Relaxed structures: amorphous Al39Zr39Ga17Hf5 oxide

A learned potential made each cell by melting and quenching, and DFT then relaxed it at 0 K.

A cell of the glass, with its volume free (Al14Ga6Hf2O62Zr14), relaxed in r2SCAN+rVV10:
98
Lattice="10.5622 0 0 0 10.5622 0 0 0 10.5622" pbc="T T T"
Al 4.085 8.254 0.053
O 5.881 1.313 0.218
O 7.545 3.083 0.351
O 9.073 5.119 0.39
Ga 2.288 3.233 0.471
Al 0.294 1.247 0.605
Al 7.25 8.74 0.619
Al 7.638 1.297 0.878
O 4.999 3.661 1.028
Al 9.85 6.639 1.068
O 8.174 7.371 1.192
O 0.559 2.91 1.268
O 3.286 1.888 1.359
O 4.134 7.001 1.411
Al 0.948 9.214 1.408
O 7.559 10.192 1.563
Ga 8.195 4.258 1.776
Al 5.064 2.044 1.995
O 0.192 7.839 1.981
O 2.662 9.229 2.046
O 0.743 0.314 2.058
O 2.429 4.56 2.052
Zr 4.431 5.043 2.362
O 6.706 5.289 2.387
O 6.079 8.358 2.361
O 4.739 0.332 2.648
O 6.91 1.732 2.603
O 9.902 5.558 2.628
Al 7.189 6.962 2.571
Hf 2.626 0.691 2.818
O 9.182 3.112 2.929
Zr 0.719 3.888 3.053
Zr 4.037 8.176 3.169
O 4.545 3.148 3.413
Hf 6.528 10.217 3.384
O 1.617 2.188 3.941
O 4.453 6.284 4.006
O 8.04 7.402 3.991
Ga 9.861 6.403 4.273
Zr 8.261 2.102 4.374
O 8.314 0.012 4.511
O 5.264 9.045 4.645
O 3.031 0.096 4.703
O 6.965 3.515 4.808
O 2.768 7.885 4.837
O 0.496 4.856 4.868
O 5.96 0.98 5.117
Ga 5.164 2.7 5.064
O 10.3 7.837 5.32
O 9.901 2.22 5.63
O 8.661 5.581 5.637
Al 7.658 7.052 5.642
O 0.725 10.08 5.614
Al 1.333 8.388 5.707
Zr 1.64 1.335 5.842
O 3.658 2.068 6.147
O 6.179 6.252 6.087
Zr 4.196 6.925 6.107
Zr 4.53 10.403 6.148
Al 6.843 4.588 6.217
Zr 9.318 9.91 6.231
O 5.212 3.913 6.517
Zr 10.016 4.204 6.599
O 7.808 8.499 6.555
O 4.921 8.477 7.143
O 1.53 2.997 7.213
O 8.055 3.866 7.243
O 3.264 5.582 7.299
O 2.011 7.955 7.298
O 2.791 0.09 7.359
O 0.192 5.894 7.553
Zr 3.596 3.551 7.671
O 8.242 0.071 7.777
O 5.578 0.195 8.014
O 0.189 0.648 7.991
O 10.213 8.87 8.032
Zr 6.771 9.12 8.232
O 8.024 6.484 8.54
Ga 9.674 7.186 8.516
Al 0.576 2.269 8.564
O 9.977 3.527 8.658
Zr 1.835 9.502 8.675
Zr 1.81 6.146 8.8
O 6.162 4.403 9.088
O 4.347 2.443 9.159
Zr 8.135 4.546 9.222
Al 9.497 10.288 9.169
Ga 4.61 0.654 9.536
O 2.504 4.394 9.555
O 2.727 7.675 9.689
O 8.204 9.136 9.73
O 1.525 1.768 9.919
O 0.188 6.809 10.011
O 3.474 9.923 10.045
O 5.78 8.541 10.122
Al 5.78 3.109 10.154
O 0.519 9.847 10.322
O 9.209 1.037 10.499

A cell of the glass, with its volume free (Al14Ga6Hf2O62Zr14), relaxed in r2SCAN+rVV10:
98
Lattice="10.4849 0 0 0 10.4849 0 0 0 10.4849" pbc="T T T"
Zr 3.232 3.197 0.002
O 5.871 1.748 0.215
O 7.894 4.049 0.198
Ga 0.787 5.32 0.246
O 4.628 8.227 0.221
O 4.928 4.393 0.261
O 8.657 1.098 0.387
Ga 6.457 7.745 0.351
O 8.336 7.995 0.435
O 10.413 9.402 0.381
O 2.481 9.517 0.461
Al 6.32 3.377 0.644
O 6.63 9.783 0.621
Zr 4.449 10.406 0.808
O 3.265 1.554 0.998
O 10.253 3.442 1.17
O 2.312 4.537 1.225
Zr 8.593 9.816 1.577
Zr 1.25 8.245 1.698
Al 8.6 4.204 1.81
O 0.357 6.315 1.866
O 6.075 7.096 2.076
O 6.805 3.807 2.339
O 8.252 5.848 2.405
O 2.838 7.251 2.455
Ga 2.923 5.419 2.671
Al 6.411 5.526 2.794
O 4.542 9.449 2.82
O 9.885 8.492 2.877
Ga 0.441 3.162 2.954
Al 9.594 6.725 3.035
O 9.102 0.516 3.179
O 4.626 5.058 3.201
Al 5.884 8.373 3.257
O 7.327 9.294 3.287
O 9.204 3.607 3.416
O 1.722 9.48 3.356
O 1.608 4.392 3.783
O 0.939 1.697 3.912
O 6.776 1.687 4.029
O 3.786 1.943 4.007
Hf 3.3 8.473 4.203
Zr 0.064 10.259 4.337
Al 7.499 0.124 4.467
Zr 7.545 3.461 4.603
O 6.748 5.366 4.57
O 10.187 6.222 4.629
O 5.161 7.568 4.668
O 2.805 6.582 4.899
Al 5.191 1.582 4.961
Al 1.355 5.598 5.092
Zr 4.702 5.442 5.228
Zr 2.409 2.253 5.354
O 5.901 10.409 5.45
O 8.801 0.036 5.711
O 5.652 3.268 5.702
O 0.387 8.644 5.804
O 3.083 4.254 5.89
O 3.145 9.456 5.969
O 8.689 2.971 6.108
O 0.97 0.654 6.201
O 7.961 8.052 6.159
O 3.959 1.448 6.528
Zr 9.636 6.922 6.556
Al 1.565 9.555 6.742
O 0.982 5.914 6.834
O 1.092 3.109 6.907
O 5.29 5.683 7.139
Zr 9.906 1.943 7.203
Al 8.492 9.527 7.228
Hf 4.865 10.189 7.253
Ga 5.486 2.923 7.527
O 8.239 5.807 7.535
Zr 6.519 7.259 7.455
O 4.605 8.178 7.703
O 6.229 1.295 7.815
Zr 2.235 4.612 7.788
O 9.581 8.3 8.135
O 6.88 9.321 8.116
O 8.907 0.449 8.277
O 1.797 9.386 8.45
O 3.963 3.511 8.487
O 6.534 3.999 8.644
O 9.312 3.096 8.807
Al 8.296 4.622 8.983
Al 5.134 5.169 9.045
O 3.463 6.002 8.969
O 4.433 10.395 9.243
Zr 3.281 8.011 9.324
O 6.353 6.544 9.397
Zr 7.115 0.579 9.471
O 1.499 3.996 9.517
O 0.807 1.398 9.684
O 9.685 5.703 9.718
Ga 9.805 7.589 9.833
Al 1.203 10.238 9.906
O 1.312 7.193 10.18
Al 9.904 2.275 10.284

A cell of the glass, with its volume free (Al14Ga6Hf2O62Zr14), relaxed in r2SCAN+rVV10:
98
Lattice="10.4841 0 0 0 10.4841 0 0 0 10.4841" pbc="T T T"
O 8.982 1.598 0.261
O 3.214 8.513 0.302
O 2.467 3.391 0.383
O 3.283 5.958 0.467
O 5.976 1.709 0.635
Ga 7.579 2.883 0.605
O 6.617 9.474 0.613
Al 2.608 10.101 0.674
Zr 0.328 2.975 0.766
O 5.69 6.88 1.058
O 9 9.093 1.051
O 6.361 4.231 1.367
O 9.447 6.542 1.446
Zr 7.543 7.685 1.354
Al 0.034 8.254 1.35
O 3.671 0.832 1.464
O 1.101 9.732 1.463
Ga 4.013 7.386 1.64
O 9.032 3.487 1.734
Al 2.755 4.74 1.698
Hf 5.599 0.124 1.929
O 1.004 4.706 2.148
O 1.302 1.915 2.28
O 3.894 3.554 2.533
O 4.47 8.956 2.711
Al 0.904 0.317 2.899
Al 5.638 3.834 2.922
Al 10.343 5.875 2.915
O 3.357 6.224 2.97
O 0.431 7.653 3.011
Al 3.148 1.877 3.083
O 7.021 10.482 3.324
O 7.604 7.66 3.43
Ga 8.752 3.479 3.515
O 4.927 1.437 3.578
O 2.466 0.204 3.683
O 7.01 2.891 3.726
O 8.758 5.307 3.706
O 9.969 10.325 3.682
O 5.764 5.319 3.953
Al 3.565 9.442 4.154
Al 7.337 6.127 4.324
Zr 8.469 9.37 4.435
Al 6.522 1.337 4.472
Al 4.183 6.05 4.525
O 2.672 2.566 4.729
O 10.05 2.921 4.673
O 0.651 5.806 4.663
Al 0.872 7.583 4.725
O 2.459 8.295 5.029
Zr 1.371 3.996 5.422
O 8.013 0.694 5.484
O 4.495 10.031 5.532
O 3.047 5.241 5.624
O 4.823 7.23 5.655
O 10.041 8.298 5.735
O 7.201 8.711 5.935
Ga 9.186 2.039 6.107
O 7.61 6.124 6.067
O 5.9 1.513 6.151
Zr 3.814 1.763 6.302
O 4.94 3.65 6.6
O 10.423 0.993 6.818
O 8.032 3.375 6.778
Ga 6.231 7.278 6.899
Zr 3.425 8.77 6.889
O 0.021 4.243 7.004
Ga 8.831 5.082 7.016
O 2.675 0.255 7.056
Zr 6.546 10.225 7.121
O 2.342 3.214 7.244
Zr 3.803 5.024 7.572
Zr 9.875 8.361 7.804
O 5.301 8.847 7.825
Zr 6.315 2.904 7.945
O 3.541 7.059 7.996
O 1.51 8.602 7.969
O 5.81 5.896 8.13
O 9.444 6.424 8.208
Zr 1.104 0.584 8.321
O 4.664 1.588 8.337
O 8.04 9.082 8.307
O 7.296 1.087 8.496
Al 0.921 3.915 8.522
O 2.034 5.267 8.665
O 10.167 9.95 9.217
O 0.662 2.325 9.255
O 4.732 3.941 9.3
O 7.36 3.859 9.485
Zr 2.261 7.094 9.515
O 2.631 0.624 9.754
O 10.34 4.554 9.928
Zr 8.285 10.384 9.979
Hf 6.051 5.394 10.128
Al 9.548 6.102 10.104
Zr 3.972 2.169 10.214
O 7.777 6.478 10.171
O 0.351 7.462 10.181

A cell of the glass, with its volume free (Al15Ga7HfO65Zr15), relaxed in r2SCAN+rVV10:
103
Lattice="10.5499 0 0 0 10.5499 0 0 0 10.5499" pbc="T T T"
Zr 0.563 3.027 0.182
Zr 7.217 7.284 0.206
Al 6.677 0.409 0.473
O 7.402 2.75 0.45
Zr 4.338 9.166 0.527
Al 4.07 5.749 0.624
Zr 0.118 7.165 0.567
O 6.405 9.195 0.661
O 0.426 1.064 0.763
O 2.581 2.81 0.882
O 8.458 0.364 1.143
O 5.036 7.165 1.121
Al 6.714 4.278 1.155
O 8.793 8.182 1.235
O 4.98 4.455 1.528
O 1.932 8.145 1.549
Zr 1.609 10.251 1.801
O 9.903 3.366 1.893
O 2.92 5.681 2.008
O 7.348 5.89 1.982
O 6.361 1.016 2.149
Al 7.942 1.968 2.157
O 3.705 10.239 2.22
O 10.375 6.223 2.284
Al 8.758 9.57 2.335
Zr 3.282 3.663 2.637
O 7.323 3.549 2.812
O 10.432 9.716 2.837
Al 4.975 0.541 3.108
Zr 8.997 5.047 3.076
Ga 2.238 7.187 3.121
Zr 5.389 6.264 3.179
O 1.522 1.324 3.333
Al 0.105 2.473 3.263
O 9.107 1.473 3.489
O 4.31 2.122 3.601
O 1.528 3.883 3.558
O 3.994 7.53 3.728
O 7.924 9.278 3.848
O 4.583 4.672 4.129
O 1.976 9.038 4.207
O 5.335 9.797 4.245
Al 0.379 9.811 4.532
O 9.878 3.487 4.557
O 6.685 6.732 4.596
O 1.542 6.44 4.704
O 6.905 1.34 4.849
O 9.324 6.029 4.753
Ga 8.448 7.718 4.886
Al 2.134 1.329 5.039
Zr 5.698 3.117 4.958
Ga 3.771 8.992 5.002
Al 8.488 2.235 5.061
Al 6.789 10.09 5.181
Zr 0.914 4.621 5.394
O 10.053 8.597 5.396
O 3.444 0.303 5.547
O 7.548 3.784 5.527
O 0.66 0.563 5.668
O 1.737 2.806 5.978
Ga 0.892 7.594 6.053
O 7.389 8.663 6.235
O 4.575 7.915 6.386
O 4.769 2.539 6.493
Ga 6.242 7.016 6.472
O 8.997 1.754 6.678
Al 4.441 0.869 6.892
Al 8.289 4.509 6.95
O 5.963 10.538 6.921
O 2.157 5.48 7.079
O 7.879 6.219 7.062
O 2.187 8.423 7.054
O 10.095 4.214 7.154
Zr 0.277 1.966 7.334
O 5.263 5.646 7.37
O 10.408 6.815 7.372
Zr 3.568 6.838 7.877
Ga 8.8 7.458 8.119
Ga 7.092 9.67 8.076
O 3.272 0.664 8.174
O 7.313 3.775 8.247
O 0.586 0.327 8.482
O 8.929 9.309 8.458
Zr 0.778 5.357 8.555
Al 5.644 4.62 8.8
O 6.761 7.959 8.819
O 1.446 3.148 8.868
Zr 1.872 9.306 8.92
O 7.452 0.668 9.341
Al 7.782 2.464 9.279
O 4.955 3.06 9.283
O 3.8 8.438 9.258
O 9.563 2.239 9.383
O 1.537 7.147 9.352
O 3.921 5.532 9.481
Zr 3.581 1.826 9.769
O 9.098 6.653 9.783
Hf 9.626 0.129 9.869
O 6.535 5.329 10.207
O 5.005 0.548 10.446
O 0.321 9.181 10.425
O 0.503 5.054 10.539
O 2.621 10.376 10.53

A cell of the glass, with its volume free (Al14Ga6Hf2O62Zr14), relaxed in r2SCAN+rVV10:
98
Lattice="10.4557 0 0 0 10.4557 0 0 0 10.4557" pbc="T T T"
O 1.697 7.427 0.073
Al 3.42 7.57 0.116
O 1.154 0.395 0.521
O 7.097 7.103 0.512
Zr 7.782 9.084 0.465
O 9.992 6.068 0.633
O 5.821 9.963 0.815
Al 2.523 1.674 0.894
O 3.415 3.357 0.946
Al 0.499 4.277 0.988
O 7.176 3.307 1.21
Zr 8.138 5.161 1.185
Ga 0.889 6.92 1.635
O 3.761 8.114 1.743
O 1.2 2.757 1.754
O 1.721 5.305 2.061
O 2.921 0.445 2.225
Ga 1.244 10.109 2.209
Al 2.995 4.088 2.514
O 9.636 4.336 2.456
O 8.291 8.932 2.48
Zr 4.879 10.279 2.644
O 4.859 1.982 2.688
Ga 6.692 2.372 2.722
O 0.93 8.38 2.682
O 4.427 5.164 2.915
O 7.159 5.646 2.919
O 6.819 0.515 2.969
Ga 10.208 2.538 3.011
O 10.386 0.635 3.056
Zr 4.138 7.132 3.415
O 5.654 8.54 3.512
O 9.492 6.697 3.59
O 8.368 2.304 3.673
Hf 8.562 0.143 3.818
Al 5.903 4.942 3.923
O 2.986 3.242 4.083
Zr 7.568 7.551 4.057
Al 9.815 5.013 4.354
O 2.493 6.907 4.444
Ga 0.58 7.546 4.391
Al 4.437 2.216 4.493
O 6.04 3.292 4.464
O 0.346 3.49 4.487
O 4.432 0.393 4.651
O 5.688 6.44 4.848
O 8.335 9.165 5.14
O 0.783 9.067 5.3
Al 1.775 3.123 5.381
O 8.521 4.506 5.484
O 0.435 5.99 5.476
O 9.366 1.175 5.576
Zr 7.862 2.558 5.949
O 1.795 1.493 6.028
O 7.967 6.942 5.995
O 6.706 0.94 6.133
Al 5.273 10.376 6.105
O 4.191 2.512 6.297
O 5.935 8.749 6.329
Hf 0.378 0.105 6.368
Zr 2.21 6.113 6.474
Al 5.15 7.07 6.527
O 4.197 5.456 6.616
O 3.568 7.869 6.593
O 1.875 4.088 6.833
O 6.57 3.944 7.127
Al 4.821 3.909 7.164
Zr 7.815 8.71 7.216
Zr 8.092 5.419 7.365
O 4.124 0.034 7.492
O 9.417 9.971 7.724
Zr 2.835 1.775 7.881
O 8.834 2.957 7.921
O 6.229 6.654 7.898
O 1.571 7.412 7.941
Al 2.876 8.874 7.862
O 1.623 10.149 8.034
O 10.042 5.252 8.162
O 8.696 7.291 8.372
O 0.843 2.036 8.65
O 3.898 3.538 8.627
Al 0.069 3.651 8.773
O 6.876 9.342 8.986
O 6.122 1.712 9.089
Zr 0.042 6.984 9.205
O 3.888 8.67 9.327
Zr 5.153 0.013 9.433
Zr 10.315 0.237 9.492
O 7.335 4.854 9.631
Zr 7.711 2.639 9.683
Ga 6.05 6.255 9.662
O 3.411 1.152 9.845
O 1.477 4.503 9.849
Al 3.261 4.397 9.992
O 4.214 5.971 10.17
O 9.741 8.813 10.231
O 8.565 0.801 10.35
O 9.612 3.577 10.392

A cell of the glass, with its volume free (Al14Ga6Hf2O62Zr14), relaxed in r2SCAN+rVV10:
98
Lattice="10.3575 0 0 0 10.3575 0 0 0 10.3575" pbc="T T T"
Al 4.596 0.548 0.064
O 0.742 5.678 0.128
Al 7.406 5.81 0.319
O 7.854 0.026 0.465
O 7.787 7.509 0.549
Al 9.218 1.216 0.551
O 1.089 2.915 0.656
O 4.264 9.327 0.66
O 8.624 4.628 0.824
O 5.931 5.053 0.982
O 3.144 5.971 0.957
O 2.066 8.34 1.089
Ga 0.445 9.169 1.12
O 5.562 1.502 1.234
O 0.079 0.497 1.694
O 8.325 2.024 1.859
O 3.981 3.687 1.898
Al 4.473 5.399 1.946
Zr 1.333 6.463 1.961
Al 6.936 0.461 2.085
O 9.977 7.771 2.052
Ga 2.042 3.061 2.192
O 6.293 9.066 2.244
Ga 4.566 8.47 2.284
Zr 8.007 8.019 2.711
Zr 8.024 3.845 2.752
O 3.059 1.621 2.921
Al 4.755 2.291 2.889
O 1.592 4.741 2.99
O 4.85 6.743 2.964
O 8.262 10.039 3.149
O 6.166 3.442 3.259
O 7.422 6.139 3.426
O 5.817 0.901 3.602
O 0.733 2.481 3.675
Zr 9.723 0.912 3.755
O 9.48 4.802 3.816
O 1.798 7.333 3.824
O 3.767 9.202 3.771
O 8.339 2.413 4.338
O 1.216 0.028 4.426
Al 0.633 4.074 4.526
Al 2.17 8.929 4.516
O 8.937 7.956 4.662
O 4.354 2.619 4.814
Zr 2.494 1.695 4.932
Hf 5.807 6.213 4.919
Al 9.103 6.2 4.876
Ga 5.165 9.876 4.871
O 3.843 5.634 5.079
O 6.151 8.222 5.117
Zr 6.444 2.27 5.203
O 2.209 3.671 5.392
Ga 2.19 6.452 5.526
O 9.241 0.252 5.725
O 6.084 4.243 5.738
O 0.366 5.699 5.671
O 3.708 0.152 5.964
O 6.531 0.271 5.997
O 7.842 6.067 6.082
O 10.309 3.188 6.203
O 1.973 8.261 6.176
Zr 7.883 9.025 6.202
Hf 3.971 4.038 6.543
O 7.661 2.663 7.003
O 5.359 6.022 7.007
O 5.233 2.248 7.126
Zr 9.429 1.64 7.182
Al 0.521 4.599 7.184
O 2.285 5.491 7.208
O 2.827 2.204 7.399
Zr 7.35 4.71 7.464
Al 4.026 0.846 7.586
O 9.36 8.433 7.571
O 0.778 0.692 7.72
Zr 0.939 9.02 7.807
O 6.762 8.361 7.99
Al 6.611 1.564 8.136
O 7.999 0.368 8.154
O 9.331 4.781 8.193
Al 5.645 7.05 8.362
O 1.266 3.893 8.698
O 5.334 0.471 8.825
O 4.079 4.362 8.825
O 2.819 10.083 8.846
O 6.835 5.872 9.044
O 1.771 7.639 8.956
Zr 1.717 1.944 9.168
O 6.7 2.963 9.302
Zr 2.5 5.735 9.291
O 4.187 7.286 9.253
O 9.726 2.134 9.443
Zr 8.194 8.976 9.376
O 10.189 9.446 9.757
Al 3.089 8.568 9.883
Ga 10.082 4.125 9.999
O 3.52 1.942 10.152
Zr 5.08 3.418 10.267
